Crystal record: CdInSbS (R3m)

This crystal was built from CdInPS (R3m; itself a constructed crystal) by replacing P by Sb.

Method
r2SCAN: meta-GGA DFT (VASP), gave the structure
r2SCAN0: hybrid DFT (VASP), relaxed for itself
PBEsol: plane-wave DFT (Quantum ESPRESSO), relaxed for itself

Computing times, on virtual CPUs of a shared Intel Xeon server
Method | k-points | One run
r2SCAN (VASP) | 8×8×8 | not given
PBEsol (Quantum ESPRESSO) | 8×8×8 | 5.6 min on 2 CPUs
mBJ (VASP) | 8×8×8 | not given
r2SCAN0 (VASP) | 4×4×4 | not given
One run is the wall time to compute the 4-atom cell from scratch, at fixed geometry with those k-points, plus any analysis of its bands, orbitals and charges, which differs between methods. Semilocal runs correct the energies, forces and stresses of r2SCAN0 (VASP) for a coarse k-mesh, and a single run's time leaves them out.

Spin-orbit coupling is left out of the properties listed below, though the crystal holds Sb. The formation energy's elemental references include the S8 molecule. r2SCAN0 is a global hybrid on r2SCAN. r2SCAN0 typically makes a semiconductor's gap 0.7 eV too wide.

Structure
The crystal is trigonal (R3m). Its primitive cell in extended XYZ format, in Å:
4
Lattice="4.4465 0 0 -2.2232 -3.8508 0 0 2.5672 -7.1231" pbc="T T T"
Sb 0 0 -2.627
S 2.223 1.284 -6.176
Cd 2.223 -1.284 -6.953
In 2.223 1.284 -3.64

Cd has 3 S at 2.68 and 1 Sb at 2.80 Å; In has 1 S at 2.54 and 3 Sb at 2.76 Å.

Properties
Property | Method and value
Band gap (eV) | r2SCAN gives 0.00, r2SCAN0 gives 1.19, PBEsol gives 0.00
Formation energy (eV/atom) | r2SCAN gives −0.454, PBEsol gives −0.288
Volume per atom (Å³) | r2SCAN gives 30.49, r2SCAN0 gives 29.91, PBEsol gives 29.66
Bulk modulus (GPa) | PBEsol gives 48
Shear modulus (GPa) | PBEsol gives 18
Debye temperature from elasticity (K) | PBEsol gives 198

It has no band gap in r2SCAN. VdW-DF2 in the program VASP disagrees on the volume per atom, giving 34.15 Å³.

Stability
At 0 K, r2SCAN finds no imaginary vibration at the zone centre.